Relaxed structures: amorphous As24Si11.5S41.3Se23.2

A learned potential made each cell by melting and quenching, and set its density. DFT then relaxed only the atoms.

A cell of the glass (As20S34Se19Si9), relaxed in r2SCAN-D3:
82
Lattice="13.4271 0 0 0 13.4271 0 0 0 13.4271" pbc="T T T"
S 1.121 10.27 0.003
S 3.087 0.505 0.128
As 9.288 10.747 0.215
Se 5.189 13.358 0.385
S 8.845 5.773 0.485
Se 12.041 8.044 0.456
S 10.009 2.431 0.621
As 12.511 10.38 1.046
S 0.574 3.638 1.059
Se 8.46 12.844 1.059
S 5.445 5.609 1.38
Se 13.349 0.237 2.138
As 12.796 5.079 2.419
S 6.996 2.419 2.565
As 9.244 2.987 2.667
As 6.262 7.151 2.834
As 0.816 2.375 2.903
Se 5.17 10.718 2.949
Si 6.021 4.249 2.96
As 9.836 12.586 3.022
S 9.569 8.825 3.054
S 1.111 6.389 3.247
S 4.088 3.772 3.7
S 1.364 10.693 3.753
S 9.861 1.226 3.923
S 12.505 3.44 3.922
Si 1.034 12.806 3.917
As 11.607 8.54 4.043
S 7.262 5.552 4.088
S 3.102 13.412 4.085
S 4.443 7.493 4.204
Si 3.367 11.317 4.215
S 8.25 11.847 4.49
S 11.319 6.377 4.79
Si 5.282 9.364 4.791
Si 8.954 9.897 4.816
As 1.423 6.335 5.433
S 13.343 0.092 5.554
As 4.185 4.197 5.938
Se 7.237 8.852 5.907
Se 10.903 9.775 5.98
S 3.942 10.413 6.078
Se 1.804 4.056 6.177
S 12.696 6.43 6.282
S 7.717 3.45 6.499
S 4.43 2.055 6.634
As 1.436 12.963 7.161
S 7.019 0.209 7.503
Si 6.326 2.227 7.543
Se 10.385 12.639 7.539
Se 9.5 2.849 7.714
Si 8.907 0.685 8.385
S 0.23 11.596 8.39
Se 10.491 7.104 8.592
Se 12.597 1.662 8.866
S 2.842 7.416 9.073
As 4.415 5.793 9.185
S 9.346 8.824 9.338
As 11.964 12.809 9.391
Se 6.215 3.006 9.672
S 13.41 5.384 9.671
Se 2.853 0.933 9.84
Se 13.112 8.928 10.364
S 8.762 0.607 10.509
S 3.163 4.536 10.546
Si 1.792 6.181 10.466
As 11.895 6.843 10.543
As 6.46 0.817 10.638
As 0.8 2.01 10.612
S 8.719 5.446 10.613
S 10.059 4.011 11.114
As 8.72 8.37 11.493
Se 8.016 10.685 11.625
Se 6.466 7.452 11.71
As 2.536 12.789 11.673
Se 0.247 0.064 11.937
As 7.231 5.26 12.311
S 1.752 6.893 12.497
Si 0.362 8.517 12.489
Se 6.391 1.702 12.852
S 11.321 11.435 12.859
As 10.599 4.542 13.338

A cell of the glass (As18S32Se18Si9), relaxed in r2SCAN-D3:
77
Lattice="13.1495 0 0 0 13.1495 0 0 0 13.1495" pbc="T T T"
Se 9.903 2.729 0.463
S 3.746 3.563 0.53
As 5.439 10.144 1.193
S 6.908 11.843 1.291
S 3.015 0.466 1.45
S 10.89 6.121 1.462
S 13.075 9.967 1.545
Se 12.528 0.494 1.58
As 11.735 4.091 1.829
S 6.188 1.895 2.105
S 3.044 6.569 2.306
As 3.956 2.311 2.392
S 0.846 3.809 2.489
Se 6.491 8.329 2.528
Si 12.052 11.589 2.473
S 9.984 11.295 2.571
As 5.955 12.987 2.981
As 9.525 0.333 3.221
Si 0.785 9.773 3.499
S 2.923 9.835 3.58
S 10.855 3.702 3.931
As 3.525 5.128 3.967
Si 2.562 7.788 3.982
As 7.529 9.682 4.197
S 0.459 7.852 4.349
S 1.362 4.315 4.402
S 7.675 13.061 4.432
Se 12.982 11.505 4.562
As 12.225 2.016 4.671
S 10.595 0.527 5.212
Se 8.587 7.879 5.426
S 3.633 6.788 5.523
S 5.73 10.149 5.553
Se 2.367 0.66 5.756
As 4.734 0.659 5.959
Se 7.359 3.245 5.986
Se 5.067 3.025 6.521
As 9.443 9.576 6.946
As 6.939 11.42 6.993
Se 12.53 2.46 7.064
As 1.813 2.586 7.155
S 8.543 2.223 7.495
Se 4.992 12.459 7.982
Se 8.817 5.63 8.096
S 11.001 8.406 8.053
S 12.763 12.126 8.262
Se 7.721 9.804 8.627
S 10.727 12.231 8.719
Se 1.097 8.6 8.864
S 2.013 1.646 9.211
As 9.123 3.568 9.267
Si 10.293 6.849 9.349
As 4.269 2.099 9.533
S 4.674 8.472 9.487
S 12.085 5.709 9.633
Si 0.397 10.649 9.635
As 5.844 5.184 10.049
S 3.791 4.227 10.198
Si 2.807 9.203 10.226
Se 2.411 11.447 10.332
Se 7.197 3.322 10.719
Si 11.198 12.351 10.807
S 12.294 0.984 11.21
S 12.155 10.489 11.232
S 9.568 7.465 11.254
As 12.717 6.919 11.505
Se 4.62 0.835 11.552
Si 4.97 8.169 11.593
Se 5.941 6.24 12.226
S 2.917 8.375 12.216
S 6.207 9.779 12.247
As 10.776 5.68 12.3
S 9.668 12.562 12.277
Se 1.154 5.365 12.428
As 2.747 1.729 12.72
S 12.915 3.75 12.826
Si 11.056 0.911 12.967

A cell of the glass (As20S34Se19Si10), relaxed in r2SCAN-D3:
83
Lattice="13.4754 0 0 0 13.4754 0 0 0 13.4754" pbc="T T T"
S 8.569 9.081 0.112
S 8.707 2.809 0.165
Se 11.992 9.217 0.274
S 3.299 6.034 0.448
S 12.14 3.349 0.639
Si 10.198 4.186 0.85
S 6.779 6.321 0.894
As 0.188 4.958 1.147
Si 6.783 9.706 1.06
S 5.039 3.462 1.406
As 8.783 7.151 1.396
S 0.568 11.437 1.603
Se 5.541 0.023 1.939
Se 5.765 7.889 2.076
Se 3.277 0.509 2.287
As 8.353 2.351 2.37
As 3.117 2.902 2.402
S 10.027 0.803 2.451
As 12.782 9.76 2.473
As 1.026 7.959 2.566
S 7.525 10.978 2.603
Se 12.608 6.417 2.823
S 3.944 10.554 2.781
Se 9.575 4.39 3.041
As 5.692 11.825 3.63
S 0.621 1.329 3.938
S 11.828 12.614 4.419
S 12.548 2.544 4.481
As 10.712 1.143 4.563
As 3.933 3.765 4.63
Se 1.782 4.836 4.619
S 1.576 8.706 4.708
Si 3.483 9.659 4.655
S 5.246 8.591 5.275
Se 0.29 13.117 5.33
S 8.484 12.41 5.676
Se 7.169 2.398 6.058
Se 3.459 2.002 6.187
Se 3.38 11.148 6.378
S 12.983 6.522 6.638
As 1.565 5.582 6.915
S 10.498 3.934 6.976
As 7.324 0.234 7.115
As 5.107 9.679 7.26
S 12.939 10.354 7.292
As 10.138 12.272 7.28
As 5.311 2.503 7.629
S 8.139 6.476 7.7
Si 12.179 4.954 7.843
Se 4.841 4.86 7.856
S 3.847 8 8.099
Se 0.555 3.722 8.17
As 11.413 8.966 8.296
S 9.144 0.482 8.445
Si 9.449 4.988 8.499
Se 9.397 10.308 8.472
Si 6.684 5.59 9.014
Si 0.026 10.845 9.278
S 2.857 0.927 9.575
S 11.148 5.714 9.578
S 2.114 10.882 9.691
Se 7.978 3.883 9.845
S 13.051 12.872 9.834
S 5.623 11.864 10.022
As 4.1 8.156 10.328
S 12.476 9.306 10.314
Si 1.641 12.843 10.385
As 6.588 0.374 10.512
S 2.503 6.548 10.51
Se 6.198 6.979 10.752
As 7.082 10.777 11.416
Si 3.255 1.293 11.66
Se 8.192 12.861 11.997
S 5.292 1.292 12.206
S 2.429 3.087 12.446
S 2.051 13.168 12.442
Si 1.95 6.927 12.53
S 0.009 6.092 12.631
As 4.327 4.296 12.871
As 0.336 10.545 13.019
Se 10.054 6.099 13.131
S 5.521 10.571 13.06
Se 2.317 9.063 13.223

A cell of the glass (As20S34Se19Si9), relaxed in r2SCAN-D3:
82
Lattice="13.4271 0 0 0 13.4271 0 0 0 13.4271" pbc="T T T"
As 0.6 4.605 0.056
As 11.436 6.651 0.082
Se 3.041 10.239 0.079
S 2.77 6.95 0.247
As 4.57 8.344 0.378
As 8.206 12.668 0.497
S 6.36 11.305 0.762
S 11.266 10.911 1.492
Si 8.81 5.408 1.652
S 8.765 7.561 1.738
Se 6.825 4.42 1.766
Se 12.882 5.819 1.848
As 12.872 2.103 2.008
Se 0.566 13.35 1.963
S 10.862 1.059 2.216
S 4.114 0.102 2.389
S 7.738 0.256 2.501
Si 5.989 12.501 2.489
Si 11.928 12.664 2.536
S 5.023 8.102 2.565
S 3.05 5.333 3.18
Se 9.911 4.581 3.48
As 3.015 7.6 3.517
Si 10.741 10.301 3.489
S 8.659 10.125 3.842
As 7.717 3.612 4.047
As 9.023 7.844 3.979
Se 11.425 8.243 4.119
S 5.707 11.564 4.388
Si 3.977 12.809 4.388
S 11.628 11.921 4.532
As 1.483 4.658 4.665
S 2.279 11.67 5.03
S 6.836 5.28 5.338
S 0.716 6.645 5.478
Se 4.045 7.887 5.681
Se 3.859 1.141 5.838
S 0.157 0.645 6.13
S 12.031 3.42 6.371
Si 2.102 13.256 6.439
S 2.815 4.469 6.506
Se 8.408 2.469 6.719
Si 8.011 4.591 6.996
As 2.43 6.658 7.001
S 9.758 5.925 7.12
As 7.961 11.519 7.231
Se 0.124 10.014 7.448
As 0.166 2.383 7.593
S 8.668 9.477 7.783
Se 10.918 13.283 7.887
As 11.565 4.929 7.972
S 5.911 11.158 8.032
As 6.526 8.978 8.475
S 2.492 12.817 8.487
Se 5.026 4.798 8.682
S 7.162 5.466 8.784
Si 1.399 11.049 8.991
As 11.829 10.543 9.144
Se 9.025 12.972 9.187
As 12.079 1.463 9.463
Se 5.708 1.42 9.622
Se 10.734 3.325 9.706
Se 3.154 9.804 9.765
S 11.529 8.436 10.063
Se 2.087 4.848 10.311
S 2.191 2.613 10.416
S 1.927 8.149 10.519
S 13.389 11.467 10.515
S 6.656 9.265 10.734
As 4.343 5.493 10.908
Si 4.153 2.147 11.125
Se 9.721 11.462 11.091
Se 8.146 7.768 11.282
As 5.855 13.096 11.302
As 10.17 9.134 11.648
S 12.934 5.881 11.95
S 3.896 0.389 12.269
S 4.86 3.798 12.278
S 7.435 0.811 12.467
As 1.459 8.579 12.8
S 9.843 5.042 13.23
S 12.767 2.694 13.27

A cell of the glass (As18S32Se18Si9), relaxed in r2SCAN-D3:
77
Lattice="13.1495 0 0 0 13.1495 0 0 0 13.1495" pbc="T T T"
Se 12.375 1.306 0.025
S 7.824 6.657 0.029
S 6.698 0.67 0.308
S 0.752 11.099 0.26
As 12.304 3.675 0.408
Si 13.003 9.162 0.39
S 4.265 3.113 0.53
Si 4.699 1.073 0.929
S 4.402 10.536 0.901
As 10.203 0.827 1.043
Se 1.73 7.983 0.994
Si 2.34 10.144 1.337
As 8.247 3.677 1.443
S 1.02 3.852 1.623
S 8.878 5.901 1.627
Si 10.135 10.456 1.589
S 11.532 8.849 1.896
Se 8.2 9.573 2.388
Se 10.036 2.6 2.696
Se 10.885 12.289 2.716
Si 4.29 11.473 2.834
S 4.649 0.441 2.961
S 2.317 10.878 3.326
As 2.895 5.872 3.474
S 1.004 0.951 3.721
As 0.491 3.194 3.741
As 7.574 11.568 3.682
S 5.569 10.66 4.3
Se 2.727 3.667 4.405
Se 4.894 6.429 4.644
Se 7.397 1.699 4.945
S 1.345 6.795 4.907
Si 0.267 0.533 5.67
S 11.291 0.865 5.666
S 2.322 8.327 5.777
Se 8.716 11.159 5.78
Se 5.367 2.463 5.931
Se 0.984 11.581 6.142
Se 7.671 5.289 6.299
Se 7.217 9.525 6.619
As 4.147 7.339 6.719
Se 11.458 4.363 6.756
S 8.336 1.75 6.975
Se 0.835 1.862 7.431
As 11.555 2.098 7.547
As 6.865 3.394 7.603
S 3.305 5.468 7.731
S 9.916 7.669 7.946
S 5.556 12.633 7.856
Si 8.394 6.17 8.235
S 3.092 10.119 8.425
As 1.809 12.016 8.368
Si 8.248 8.862 8.534
Se 0.683 7.465 8.905
As 11.283 5.139 9.023
As 5.232 10.674 8.961
S 6.877 7.376 9.198
S 9.074 4.641 9.53
As 2.785 6.618 9.629
Se 13.041 11.104 9.563
Si 5.601 0.328 9.81
S 8.725 10.44 9.854
Se 4.147 2.103 9.973
S 7.606 1.061 10.175
S 12.139 3.438 10.244
As 0.956 9.219 10.553
S 2.206 4.846 11.029
S 5.128 11.769 10.961
As 13.144 5.007 11.532
S 12.222 8.583 11.675
As 6.919 2.355 11.888
S 9.256 7.534 11.963
As 8.327 9.651 12.003
As 2.864 2.216 12.095
S 8.996 3.109 12.542
S 9.973 11.078 12.705
S 3.133 0.168 12.979

A cell of the glass (As20S33Se19Si9), relaxed in r2SCAN-D3:
81
Lattice="13.3725 0 0 0 13.3725 0 0 0 13.3725" pbc="T T T"
Se 6.512 7.335 0.13
S 6.886 0.9 0.16
As 4.412 6.336 0.878
Se 11.072 6.557 0.864
Se 10.178 0.216 0.963
Se 0.485 0.665 1.116
S 3.704 2.114 1.131
As 1.575 2.868 1.056
S 12.774 9.578 1.374
Se 10.657 10.002 1.729
Se 3.082 8.143 1.911
Se 8.014 3.242 2.304
As 9.812 7.834 2.325
S 4.539 11.331 2.553
S 5.115 5.13 2.665
As 7.32 5.502 2.735
S 10.03 3.727 2.996
Si 4.419 9.307 3.289
Se 12.983 5.47 3.443
S 6.374 8.523 3.668
S 6.108 0.831 3.94
Si 5.178 12.319 4.336
As 11.113 6.558 4.42
As 11.627 12.263 4.473
S 7.627 5.323 5.029
S 13.152 0.45 5.135
As 9.695 4.577 5.135
Se 12.623 10.125 5.064
S 3.716 9.433 5.309
S 3.531 13.014 5.493
Si 4.89 1.27 5.639
Si 5.837 9.415 5.555
S 6.668 11.364 5.554
S 4.007 3.198 5.753
As 0.169 5.155 5.852
S 9.379 8.8 6.005
S 10.304 12.179 6.329
S 12.148 6.836 6.412
Se 2.308 6.229 6.452
Si 10.959 10.172 6.607
S 0.561 13.292 6.94
S 6.229 8.314 7.309
S 5.975 1.292 7.489
Si 4.875 3.084 7.721
Si 8.245 8.793 7.846
S 12.628 2.814 8.079
S 1.567 7.514 8.062
S 6.029 4.735 8.37
As 12.438 0.581 8.534
S 11.778 9.594 8.474
S 2.98 11.201 8.737
S 8.482 10.674 8.805
S 3.335 3.115 9.202
Se 8.734 7.024 9.211
As 1.236 5.993 9.729
Se 12.222 5.893 9.811
Si 10.264 10.124 9.944
As 4.444 4.949 10.005
S 9.946 3.16 10.053
As 1.09 11.402 10.108
Se 0.856 0.427 10.167
As 12.172 3.478 10.198
Si 4.102 11.119 10.509
Se 5.193 9.105 10.652
S 5.536 12.71 10.688
Se 9.528 8.256 11.069
S 1.723 7.627 11.291
Se 11.076 11.474 11.418
Se 5.476 3.936 11.966
Se 2.463 11.333 12.111
As 3.758 2.213 12.202
S 1.801 3.435 12.235
As 9.343 3.271 12.268
As 8.853 0.703 12.402
As 12.324 8.287 12.935
As 12.022 1.001 12.997
S 0.787 6.944 12.974
As 5.469 9.438 13.013
As 5.712 12.461 12.957
S 7.28 10.816 13.119
Se 11.455 3.361 13.355
